Relaxed structures: Fm-3m PaAs(100) on F-43m BP(100)

5 cells of PaAs(100) on 8 of BP(100), with [031] along [001]; the film is strained by −0.7% and −0.7% in the plane and +0.4% along its normal. The learned potential PET-MAD placed the film on the substrate, for up to three pairs of terminations. DFT then relaxed up to 6 Å on each side of the interface, with the rest of the substrate held and the rest of the film rigid, and the same atoms of each slab alone.

The interface (20 As, 80 B, 80 P and 20 Pa atoms), relaxed in r2SCAN+rVV10:
200
Lattice="6.4021 6.4021 0 -6.4021 6.4021 0 0 0 46.08" pbc="T T F"
B 3.195 3.197 6.899
B -0.006 6.398 6.899
B 6.396 6.398 6.899
B 3.195 9.599 6.899
P -0.001 1.741 7.174
P 0.002 4.653 7.176
P -3.202 4.942 7.174
P 3.2 4.942 7.174
P -3.199 7.854 7.176
P 3.203 7.854 7.176
P -0.001 8.143 7.174
P 0.002 11.055 7.176
B -1.598 1.602 8.372
B 1.6 1.599 8.37
B -4.799 4.803 8.372
B -1.601 4.8 8.37
B 1.603 4.803 8.372
B 4.801 4.8 8.37
B -1.598 8.004 8.372
B 1.6 8.001 8.37
P -1.596 3.201 9.515
P 1.599 3.201 9.514
P -4.797 6.402 9.515
P -1.602 6.402 9.514
P 1.605 6.402 9.515
P 4.8 6.402 9.514
P -1.596 9.603 9.515
P 1.599 9.603 9.514
B 0 0 10.639
B -3.201 3.201 10.639
B 0.001 3.202 10.64
B 3.201 3.201 10.639
B -3.2 6.403 10.64
B 0 6.402 10.639
B 3.202 6.403 10.64
B 0.001 9.604 10.64
P 0 1.601 11.771
P -3.201 4.802 11.771
P 0 4.802 11.771
P 3.201 4.802 11.771
P -3.201 8.003 11.771
P 0 8.003 11.771
P 3.201 8.003 11.771
P 0 11.204 11.771
B -1.601 1.601 12.902
B 1.6 1.601 12.902
B -4.802 4.802 12.902
B -1.6 4.802 12.902
B 1.601 4.802 12.902
B 4.802 4.802 12.902
B -1.601 8.003 12.902
B 1.601 8.003 12.902
P -1.601 3.201 14.034
P 1.6 3.201 14.034
P -4.802 6.402 14.034
P -1.601 6.402 14.034
P 1.6 6.402 14.034
P 4.802 6.402 14.034
P -1.601 9.603 14.034
P 1.601 9.603 14.034
B 0 0 15.166
B -3.201 3.201 15.166
B 0 3.201 15.166
B 3.201 3.201 15.166
B -3.201 6.402 15.166
B 0 6.402 15.166
B 3.201 6.402 15.166
B 0 9.603 15.166
P 0 1.601 16.297
P -3.201 4.802 16.297
P 0 4.802 16.297
P 3.201 4.802 16.297
P -3.201 8.003 16.297
P 0 8.003 16.297
P 3.201 8.003 16.297
P 0 11.204 16.297
B -1.601 1.601 17.429
B 1.601 1.601 17.429
B -4.802 4.802 17.429
B -1.6 4.802 17.429
B 1.601 4.802 17.429
B 4.802 4.802 17.429
B -1.601 8.003 17.429
B 1.601 8.003 17.429
P -1.601 3.201 18.561
P 1.6 3.201 18.561
P -4.802 6.402 18.561
P -1.601 6.402 18.561
P 1.6 6.402 18.561
P 4.802 6.402 18.561
P -1.601 9.603 18.561
P 1.601 9.603 18.561
B 0 0 19.693
B -3.201 3.201 19.693
B 0 3.201 19.693
B 3.201 3.201 19.693
B -3.201 6.402 19.693
B 0 6.402 19.693
B 3.201 6.402 19.693
B 0 9.603 19.693
P 0 1.601 20.824
P -3.201 4.802 20.824
P 0 4.802 20.824
P 3.201 4.802 20.824
P -3.201 8.003 20.824
P 0 8.003 20.824
P 3.201 8.003 20.824
P 0 11.204 20.824
B -1.601 1.601 21.956
B 1.6 1.601 21.956
B -4.802 4.802 21.956
B -1.6 4.802 21.956
B 1.601 4.802 21.956
B 4.802 4.802 21.956
B -1.601 8.003 21.956
B 1.601 8.003 21.956
P -1.601 3.188 23.094
P 1.6 3.187 23.091
P -4.806 6.397 23.103
P -1.604 6.393 23.078
P 1.604 6.412 23.079
P 4.806 6.408 23.102
P -1.601 9.617 23.091
P 1.601 9.617 23.095
B -3.201 3.2 24.231
B 0.003 3.15 24.229
B 3.201 3.2 24.223
B -3.195 6.369 24.225
B 0 6.402 24.189
B 3.195 6.434 24.225
B -0.003 9.652 24.23
B 6.402 6.401 24.26
P 0.009 4.769 25.283
P 3.189 4.837 25.328
P -3.19 7.965 25.329
P -0.011 8.033 25.286
P -0.004 1.558 25.441
P -3.186 4.769 25.391
P 3.187 8.034 25.392
P 0.003 11.244 25.441
B 1.574 4.788 26.426
B -1.576 8.012 26.429
B -1.523 4.762 26.453
B 4.728 4.867 26.522
B -4.729 7.933 26.522
B 1.523 8.041 26.455
B -4.754 4.786 26.607
B 4.755 8.016 26.609
P 1.735 3.181 27.537
P -1.407 6.383 27.496
P 1.41 6.417 27.492
P -1.738 9.62 27.541
P -1.517 3.252 27.734
P 1.52 9.553 27.734
P -4.569 6.383 27.773
P 4.567 6.418 27.772
B 0.262 3.188 28.653
B -0.26 9.619 28.651
B -2.785 6.281 28.771
B 2.783 6.513 28.771
Pa 3.193 3.209 29.932
Pa -0.891 4.612 30.218
Pa 0.881 8.202 30.227
As 0.562 1.983 30.362
As -0.57 10.825 30.359
As 1.882 5.57 30.503
Pa -4.485 5.813 30.497
Pa 4.478 6.992 30.494
As -1.897 7.247 30.497
As 3.198 9.604 30.615
As 3.198 3.206 33.185
As -0.635 4.51 33.249
Pa 0.638 1.948 33.291
Pa 1.97 5.767 33.323
Pa -1.977 7.047 33.322
As 0.627 8.303 33.256
Pa -0.644 10.865 33.289
Pa -3.206 3.207 33.387
As -4.514 5.761 33.377
As 4.508 7.055 33.376
As 0.631 1.925 36.14
As 1.912 5.766 36.14
As -1.93 7.047 36.14
As 3.192 9.608 36.14
As -0.649 10.888 36.14
Pa 3.197 3.204 36.258
Pa -0.645 4.484 36.258
Pa -4.486 5.765 36.258
Pa 4.477 7.045 36.258
Pa 0.636 8.326 36.258
Pa 0.625 1.908 38.884
Pa 1.905 5.75 38.884
Pa -1.936 7.03 38.884
Pa 3.185 9.591 38.884
Pa -0.656 10.871 38.884
As 3.179 3.183 39.27
As -0.662 4.463 39.27
As -4.503 5.744 39.27
As 4.46 7.024 39.27
As 0.618 8.304 39.27

The strained slab of Fm-3m PaAs(100) alone (20 As and 20 Pa atoms), relaxed in r2SCAN+rVV10:
40
Lattice="6.4021 6.4021 0 -6.4021 6.4021 0 0 0 22.4" pbc="T T F"
As 0.655 1.946 6.652
As -3.187 3.227 6.652
As 1.935 5.788 6.652
As -1.906 7.068 6.652
As -0.626 10.909 6.652
Pa 3.215 3.226 7.061
Pa -0.627 4.506 7.061
Pa -4.468 5.787 7.062
Pa 4.495 7.067 7.061
Pa 0.654 8.348 7.061
Pa 0.657 1.954 9.694
Pa -3.184 3.234 9.694
Pa 1.937 5.795 9.694
Pa -1.904 7.075 9.694
Pa -0.623 10.916 9.694
As 3.219 3.234 9.851
As -0.622 4.515 9.851
As -4.464 5.795 9.851
As 4.499 7.076 9.851
As 0.658 8.356 9.851
As 0.656 1.957 12.577
As -3.185 3.237 12.577
As 1.937 5.798 12.577
As -1.905 7.078 12.577
As -0.624 10.92 12.577
Pa 3.222 3.236 12.696
Pa -0.62 4.516 12.696
Pa -4.461 5.796 12.696
Pa 4.502 7.077 12.696
Pa 0.661 8.357 12.696
Pa 0.65 1.94 15.322
Pa -3.192 3.22 15.322
Pa 1.93 5.781 15.322
Pa -1.911 7.062 15.322
Pa -0.631 10.903 15.322
As 3.204 3.214 15.707
As -0.637 4.495 15.707
As -4.478 5.775 15.707
As 4.485 7.056 15.707
As 0.643 8.336 15.707

The interface (20 As, 80 B, 80 P and 20 Pa atoms), relaxed in r2SCAN+rVV10:
200
Lattice="6.4021 6.4021 0 -6.4021 6.4021 0 0 0 48" pbc="T T F"
P 0.001 4.794 6.939
P -3.2 7.995 6.939
P 3.202 7.995 6.939
P 0.001 11.196 6.939
B -1.128 4.801 8.409
B 1.129 4.803 8.412
B -4.329 8.002 8.409
B -2.072 8.004 8.412
B 2.073 8.002 8.409
B 4.33 8.004 8.412
B -1.128 11.203 8.409
B 1.129 11.205 8.412
P -1.6 3.201 9.388
P 1.602 3.201 9.386
P -4.801 6.402 9.388
P -1.599 6.402 9.386
P 1.602 6.402 9.388
P 4.803 6.402 9.386
P -1.599 9.603 9.388
P 1.602 9.603 9.386
B 0.001 0.044 10.542
B -3.2 3.245 10.542
B 0.001 3.156 10.543
B 3.202 3.245 10.542
B -3.2 6.357 10.543
B 0.001 6.446 10.542
B 3.202 6.357 10.543
B 0.001 9.558 10.543
P 0 1.599 11.693
P -3.201 4.801 11.693
P 0.001 4.801 11.654
P 3.201 4.801 11.693
P -3.2 8.002 11.654
P 0 8.002 11.693
P 3.202 8.002 11.654
P 0.001 11.203 11.654
B -1.601 1.601 12.805
B 1.6 1.601 12.805
B -4.802 4.802 12.805
B -1.6 4.802 12.805
B 1.601 4.802 12.805
B 4.802 4.802 12.805
B -1.601 8.003 12.805
B 1.601 8.003 12.805
P -1.601 3.201 13.937
P 1.6 3.201 13.937
P -4.802 6.402 13.937
P -1.601 6.402 13.937
P 1.6 6.402 13.937
P 4.802 6.402 13.937
P -1.601 9.603 13.937
P 1.601 9.603 13.937
B 0 0 15.069
B -3.201 3.201 15.069
B 0 3.201 15.069
B 3.201 3.201 15.069
B -3.201 6.402 15.069
B 0 6.402 15.069
B 3.201 6.402 15.069
B 0 9.603 15.069
P 0 1.601 16.201
P -3.201 4.802 16.201
P 0 4.802 16.201
P 3.201 4.802 16.201
P -3.201 8.003 16.201
P 0 8.003 16.201
P 3.201 8.003 16.201
P 0 11.204 16.201
B -1.601 1.601 17.332
B 1.601 1.601 17.332
B -4.802 4.802 17.332
B -1.6 4.802 17.332
B 1.601 4.802 17.332
B 4.802 4.802 17.332
B -1.601 8.003 17.332
B 1.601 8.003 17.332
P -1.601 3.201 18.464
P 1.6 3.201 18.464
P -4.802 6.402 18.464
P -1.601 6.402 18.464
P 1.6 6.402 18.464
P 4.802 6.402 18.464
P -1.601 9.603 18.464
P 1.601 9.603 18.464
B 0 0 19.596
B -3.201 3.201 19.596
B 0 3.201 19.596
B 3.201 3.201 19.596
B -3.201 6.402 19.596
B 0 6.402 19.596
B 3.201 6.402 19.596
B 0 9.603 19.596
P 0 1.601 20.727
P -3.201 4.802 20.727
P 0 4.802 20.727
P 3.201 4.802 20.727
P -3.201 8.003 20.727
P 0 8.003 20.727
P 3.201 8.003 20.727
P 0 11.204 20.727
B -1.601 1.601 21.859
B 1.6 1.601 21.859
B -4.802 4.802 21.859
B -1.6 4.802 21.859
B 1.601 4.802 21.859
B 4.802 4.802 21.859
B -1.601 8.003 21.859
B 1.601 8.003 21.859
P -1.601 3.201 22.991
P 1.6 3.201 22.991
P -4.802 6.402 22.991
P -1.601 6.402 22.991
P 1.6 6.402 22.991
P 4.802 6.402 22.991
P -1.601 9.603 22.991
P 1.601 9.603 22.991
B -0.007 0.015 24.131
B -3.199 3.219 24.116
B 0.002 3.189 24.123
B 3.199 3.21 24.11
B -3.201 6.382 24.125
B 0.006 6.415 24.134
B 3.201 6.389 24.131
B -0.003 9.6 24.112
P 0.012 4.79 25.237
P -3.205 8.006 25.198
P 3.204 8.02 25.211
P -0.01 11.197 25.228
P -0.007 1.612 25.298
P -3.199 4.787 25.308
P 3.202 4.778 25.297
P 0.004 8.029 25.278
B -1.519 4.787 26.414
B 1.562 4.778 26.422
B -4.736 7.998 26.369
B -1.668 8.015 26.352
B 4.724 8.029 26.399
B 1.671 8.053 26.373
B -1.556 11.182 26.41
B 1.521 11.189 26.402
P -4.808 6.404 27.512
P -1.592 6.434 27.494
P 1.598 6.45 27.48
P 4.792 6.409 27.519
P 1.593 3.134 27.602
P -1.599 3.203 27.632
P -1.593 9.556 27.588
P 1.602 9.621 27.625
B -0.013 0.535 28.446
B -3.184 5.921 28.429
B 0.013 6.999 28.412
B 3.172 6.106 28.495
B -0.002 8.896 28.526
B -0.003 2.502 28.561
B 3.208 3.594 28.562
B -3.197 3.886 28.568
P 2.954 4.93 29.921
P -0.088 1.405 30.132
P -3.063 5.04 30.102
P 0.222 7.734 30.099
Pa -4.747 6.457 31.937
Pa -0.939 5.29 32.036
Pa 4.291 7.681 32.133
Pa 2.942 3.936 32.349
As -2.276 7.782 32.287
Pa 0.388 8.986 32.334
As -0.833 11.537 32.278
As 0.373 2.771 32.423
As -3.441 3.783 32.433
As 1.706 6.455 32.431
As -0.896 5.183 35.083
As -4.741 6.463 35.062
As 4.222 7.744 35.119
Pa 0.376 2.617 35.231
Pa -3.452 3.909 35.236
As 2.941 3.894 35.243
Pa 1.663 6.459 35.247
Pa -2.182 7.734 35.186
As 0.386 9.028 35.233
Pa -0.894 11.588 35.191
As 0.372 2.619 38.026
As -3.469 3.9 38.026
As 1.652 6.461 38.026
As -2.189 7.741 38.026
As -0.908 11.582 38.026
Pa 2.937 3.898 38.145
Pa -0.904 5.179 38.145
Pa -4.745 6.459 38.145
Pa 4.218 7.739 38.145
Pa 0.377 9.02 38.145
Pa 0.365 2.603 40.771
Pa -3.476 3.883 40.771
Pa 1.646 6.444 40.771
Pa -2.196 7.724 40.771
Pa -0.915 11.566 40.771
As 2.92 3.877 41.156
As -0.921 5.157 41.156
As -4.763 6.438 41.156
As 4.2 7.718 41.156
As 0.359 8.999 41.156
